Relaxed structures from a DFT study of the reaction Si-N + NH3 → Si-NH2 + H-N of one molecule with one Si-N bond in silicon-rich hydrogenated amorphous silicon nitride (SiN:H) with 13% H (modelled as Si52N56H16)

They can include metastable forms, forms that only their symmetry keeps from distorting, and reference structures, such as a clean host or a free molecule. Many lattices were held, and may come from another functional. Learned potentials proposed many of the starting structures, and made any amorphous part.

A cell of the film with the gas or its products, at a minimum along the reaction's path (19 H, 57 N and 52 Si atoms), relaxed in r2SCAN+rVV10:
128
Lattice="10.9977 -0.0205 -0.093 -0.0211 11.4647 -0.0557 -0.0921 -0.0551 11.6884" pbc="T T T"
N 7.18 10.804 -0.099
Si 1.997 4.742 0.052
N 1.158 1.163 0.223
Si 5.144 3.78 0.247
N 2.949 8.46 0.203
Si 8.809 11.18 0.304
Si 7.399 5.692 0.844
Si 5.809 11.422 0.757
N 8.814 1.403 0.858
Si 7.742 2.796 0.93
Si 8.765 8.235 0.91
Si 4.528 8.599 0.895
H 4.414 2.753 1.028
N 8.629 4.324 1.005
N 0.913 9.979 1.147
N 5.729 5.166 1.23
Si 1.506 8.333 1.171
N 9.246 9.849 1.518
N 2.996 4.82 1.579
N 4.853 10.188 1.555
Si 1.054 1.584 1.895
N 7.968 7.003 1.932
N 0.725 3.334 2.035
Si 10.115 4.149 2.091
Si 4.409 5.793 2.14
N 4.285 7.538 2.274
Si 10.727 10.288 2.283
N 10.826 0.543 2.483
Si 9.373 1.367 2.508
N 6.847 2.646 2.467
Si 6.581 0.966 2.808
N 10.238 5.71 2.805
N 1.562 7.774 2.795
Si 2.158 3.957 2.871
Si 4.226 10.944 3.01
N 9.457 2.965 3.136
N 8.185 0.502 3.338
Si 8.644 6.274 3.364
Si 2.677 1.158 3.522
Si 3.131 8.12 3.514
Si 0.651 6.486 3.635
H 10.936 9.624 3.577
Si 7.873 3.315 3.729
N 7.513 4.987 3.843
N 4.561 5.451 3.815
N 1.751 5.213 3.913
N 5.477 0.352 4.021
N 3.022 2.827 3.976
N 3.501 9.704 3.962
H 6.664 8.298 4.444
Si 5.991 5.142 4.721
Si 3.139 5.694 4.769
N 8.935 7.187 4.828
Si 8.408 0.792 5.003
N 2.253 0.365 5.066
N 2.937 7.336 5.051
N 7.87 2.438 5.224
H 9.82 0.643 5.375
N 5.494 3.632 5.427
Si 3.784 3.237 5.55
Si 10.501 6.607 5.53
Si 7.387 7.603 5.539
Si 3.047 10.366 5.504
N 7.4 11.037 5.635
Si 5.805 0.099 5.735
H 9.48 9.633 5.707
H 10.179 5.206 5.942
H 10.918 10.689 5.886
N 6.42 6.252 6
H 0.644 2.19 6.12
N 3.214 4.765 6.142
Si 6.689 2.879 6.388
N 4.514 10.636 6.39
Si 1.79 1.319 6.456
Si 2.188 7.706 6.556
N 2.038 9.404 6.55
Si 8.392 10.069 6.574
N 3.228 2.203 6.847
N 6.04 1.408 6.864
N 0.542 7.204 6.927
N 7.588 8.591 6.927
Si 0.625 10.272 7.168
Si 3.886 5.358 7.602
Si 6.207 5.561 7.606
N 7.013 4.007 7.65
N 3.214 6.967 7.743
N 1.411 0.247 7.781
N 8.829 11.07 7.929
H 8.193 0.366 8.147
Si 4.562 10.53 8.169
H 7.805 3.889 8.307
N 10.657 9.354 8.253
Si 6.882 8.354 8.445
Si 5.6 1.161 8.515
Si 3.652 2.487 8.544
Si -0.015 7.682 8.518
H 9.73 6.91 8.646
N 5.214 8.938 8.612
N 3.459 4.171 8.809
N 6.794 6.677 8.883
H 10.063 4.188 8.991
Si 2.495 -0.024 9.119
Si 3.962 7.788 9.059
Si 9.374 10.097 9.227
H 6.787 1.306 9.396
H 8.898 5.262 9.446
N 9.195 4.288 9.517
N 7.939 9.088 9.601
N 2.679 1.63 9.699
H 0.242 2.592 9.915
N 0.967 7.545 9.951
N 4.466 6.394 10.071
N 1.744 10.374 10.21
Si 2.283 8.703 10.282
H 6.803 3.002 10.428
Si 3.706 4.874 10.367
H 9.399 4.113 10.501
Si 6.109 6.625 10.575
H 9.22 7.181 10.63
Si 1.462 2.369 10.748
N 9.922 10.818 10.723
Si 7.186 9.092 11.183
N 6.494 2.926 11.393
N 5.726 8.202 11.412
Si 0.627 10.93 11.404
H 4.871 0.609 11.522
Si 0.394 6.791 11.462
N 9.704 7.181 11.533

A cell of the film with the gas or its products, at a minimum along the reaction's path (19 H, 57 N and 52 Si atoms), relaxed in r2SCAN+rVV10:
128
Lattice="10.9977 -0.0205 -0.093 -0.0211 11.4647 -0.0557 -0.0921 -0.0551 11.6884" pbc="T T T"
N 9.845 7.204 -0.076
N 7.201 10.785 -0.018
Si 2.014 4.73 0.074
N 1.172 1.163 0.262
Si 5.143 3.749 0.306
N 2.973 8.463 0.268
Si 8.834 11.164 0.357
Si 5.811 11.414 0.797
N 8.836 1.389 0.895
Si 7.424 5.662 0.934
Si 7.758 2.773 0.972
Si 8.798 8.197 0.973
Si 4.528 8.611 0.983
H 4.407 2.732 1.098
N 8.636 4.301 1.068
Si 1.526 8.323 1.222
N 0.938 9.97 1.194
N 5.733 5.144 1.277
N 2.993 4.813 1.612
N 9.277 9.816 1.558
N 4.84 10.199 1.603
Si 1.064 1.573 1.935
N 7.996 6.976 2.012
N 0.735 3.321 2.082
Si 10.126 4.12 2.146
Si 4.406 5.776 2.177
N 4.298 7.523 2.337
Si 10.751 10.268 2.329
N 10.839 0.521 2.517
Si 9.385 1.34 2.547
N 6.864 2.61 2.513
Si 6.587 0.93 2.841
N 1.577 7.755 2.84
Si 2.165 3.95 2.917
N 10.264 5.677 2.869
Si 4.208 10.934 3.051
N 9.476 2.928 3.19
N 8.193 0.453 3.352
Si 8.672 6.227 3.44
Si 2.668 1.14 3.573
Si 3.139 8.094 3.569
Si 0.68 6.472 3.678
H -0.038 9.631 3.719
Si 7.89 3.259 3.78
N 4.564 5.404 3.832
N 7.538 4.928 3.886
N 5.494 0.278 4.046
N 3.005 2.809 4.022
N 1.779 5.199 3.978
N 3.472 9.689 3.984
H 6.702 8.295 4.515
Si 5.99 5.074 4.726
Si 3.179 5.674 4.825
N 8.954 7.121 4.917
Si 8.416 0.7 5.022
N 2.253 0.336 5.117
N 2.964 7.315 5.107
N 7.883 2.349 5.265
H 9.829 0.55 5.385
N 5.503 3.531 5.386
Si 3.026 10.317 5.54
Si 3.787 3.214 5.583
Si 10.56 6.586 5.57
Si 7.378 7.534 5.592
N 7.425 10.916 5.638
Si 5.789 11.405 5.68
H 10.371 5.129 5.828
H 9.517 9.51 5.789
H 10.911 10.665 5.94
N 6.37 6.194 5.977
H 0.635 2.157 6.157
N 3.33 4.766 6.202
Si 6.619 2.706 6.362
N 4.511 10.499 6.412
Si 1.788 1.298 6.5
Si 2.223 7.658 6.628
N 2.021 9.359 6.591
Si 8.417 9.984 6.617
N 5.985 1.244 6.835
N 3.218 2.193 6.883
H 8.848 4.875 7.046
N 0.564 7.153 7.019
N 7.583 8.515 7.011
Si 0.629 10.245 7.214
H 8.809 6.426 7.546
Si 4.101 5.355 7.643
Si 6.569 5.413 7.59
N 8.384 5.515 7.688
N 1.413 0.224 7.822
N 6.816 3.644 7.772
N 3.299 6.936 7.789
N 8.847 11.032 7.942
H 8.179 0.303 8.147
Si 4.544 10.483 8.197
H 7.691 3.488 8.276
N 10.681 9.339 8.318
Si 5.587 1.095 8.507
Si 6.869 8.432 8.543
Si 3.677 2.473 8.571
Si 0.044 7.677 8.614
N 5.217 8.917 8.706
N 3.587 4.159 8.835
H 9.829 6.925 8.884
Si 3.971 7.756 9.13
Si 2.498 -0.026 9.157
N 6.851 6.758 9.162
H 7.841 6.494 9.255
Si 9.401 10.103 9.276
H 6.789 1.216 9.382
N 2.68 1.635 9.725
N 7.952 9.14 9.669
H 0.23 2.621 9.959
N 1.034 7.549 10.027
N 4.493 6.389 10.156
Si 2.323 8.712 10.349
N 1.771 10.376 10.265
Si 3.741 4.846 10.4
H 6.701 2.809 10.461
H 9.234 7.035 10.74
Si 1.457 2.372 10.779
Si 6.07 6.642 10.8
N 9.947 10.818 10.771
Si 7.21 9.079 11.265
N 6.495 2.898 11.45
H 4.889 0.58 11.535
Si 0.442 6.771 11.519
N 5.733 8.22 11.536
Si 0.651 10.927 11.455

A cell of the film after the reaction (19 H, 57 N and 52 Si atoms), relaxed in r2SCAN+rVV10:
128
Lattice="10.9977 -0.0205 -0.093 -0.0211 11.4647 -0.0557 -0.0921 -0.0551 11.6884" pbc="T T T"
N 9.83 7.23 -0.08
N 7.197 10.801 -0.023
Si 2.021 4.741 0.08
N 1.17 1.169 0.267
Si 5.145 3.76 0.314
N 2.972 8.469 0.272
Si 8.83 11.175 0.364
Si 5.812 11.427 0.806
N 8.835 1.399 0.905
Si 7.434 5.674 0.932
Si 7.759 2.785 0.981
Si 8.791 8.218 0.982
Si 4.53 8.617 0.985
H 4.409 2.744 1.108
N 8.641 4.312 1.069
Si 1.528 8.33 1.235
N 0.932 9.975 1.2
N 5.739 5.159 1.276
N 2.999 4.823 1.617
N 9.267 9.839 1.572
N 4.846 10.205 1.609
Si 1.066 1.583 1.942
N 7.996 6.989 2.009
N 0.738 3.331 2.086
Si 10.132 4.137 2.152
Si 4.41 5.787 2.181
N 4.301 7.533 2.341
Si 10.748 10.28 2.337
N 10.841 0.534 2.527
N 6.864 2.628 2.522
Si 9.388 1.356 2.556
Si 6.589 0.947 2.852
Si 2.167 3.961 2.923
N 10.269 5.697 2.862
N 1.58 7.767 2.853
Si 4.212 10.941 3.059
N 9.477 2.945 3.196
N 8.195 0.48 3.371
Si 8.677 6.249 3.436
Si 2.671 1.149 3.578
Si 3.141 8.102 3.578
Si 0.675 6.488 3.705
H -0.041 9.64 3.725
Si 7.892 3.28 3.788
N 4.565 5.415 3.837
N 7.541 4.949 3.89
N 3.009 2.818 4.028
N 1.779 5.209 3.982
N 3.482 9.696 3.996
N 5.492 0.297 4.054
H 6.728 8.291 4.523
Si 5.991 5.094 4.731
Si 3.177 5.682 4.83
N 8.967 7.141 4.902
Si 8.419 0.738 5.039
N 2.254 0.342 5.121
N 2.965 7.323 5.116
N 7.886 2.386 5.284
H 9.832 0.585 5.404
N 5.504 3.555 5.405
Si 3.027 10.323 5.549
Si 3.787 3.225 5.591
Si 10.532 6.581 5.602
Si 7.409 7.543 5.612
Si 5.807 -0.029 5.747
N 7.423 10.963 5.652
H 10.407 5.105 5.781
H 9.503 9.54 5.791
H 10.91 10.669 5.944
N 6.377 6.212 5.979
H 0.635 2.163 6.164
N 3.326 4.776 6.209
Si 6.621 2.74 6.387
N 4.511 10.522 6.423
Si 1.788 1.303 6.504
H 8.685 5.041 6.642
Si 2.215 7.657 6.636
N 2.019 9.361 6.597
Si 8.405 10.016 6.621
N 5.982 1.277 6.851
N 3.216 2.201 6.888
N 0.558 7.147 7.035
N 7.553 8.568 7.002
Si 0.626 10.247 7.218
N 8.428 5.665 7.41
Si 4.108 5.366 7.646
Si 6.583 5.454 7.588
N 1.412 0.227 7.826
N 6.827 3.681 7.809
N 3.294 6.941 7.797
N 8.842 11.049 7.958
H 8.179 0.323 8.17
H 8.987 5.306 8.19
Si 4.545 10.491 8.205
H 7.722 3.497 8.266
N 10.671 9.341 8.32
Si 5.584 1.107 8.521
Si 6.868 8.442 8.53
Si 3.672 2.481 8.576
Si 0.024 7.676 8.616
N 5.216 8.919 8.714
N 3.591 4.167 8.838
H 9.8 6.931 8.888
N 6.887 6.736 9.13
Si 3.969 7.76 9.136
Si 2.495 -0.022 9.163
H 7.899 6.616 9.241
Si 9.397 10.109 9.28
H 6.786 1.225 9.396
N 2.674 1.642 9.729
N 7.951 9.129 9.673
H 0.228 2.637 9.972
N 1.013 7.559 10.036
N 4.516 6.389 10.144
N 1.766 10.38 10.27
Si 3.749 4.853 10.402
Si 2.314 8.714 10.354
H 6.689 2.791 10.47
H 9.305 7.246 10.687
Si 1.459 2.379 10.788
Si 6.088 6.641 10.795
N 9.941 10.822 10.777
Si 7.206 9.093 11.268
N 6.497 2.909 11.459
Si 0.433 6.781 11.534
N 5.737 8.221 11.532
Si 0.647 10.932 11.461
H 4.885 0.598 11.551
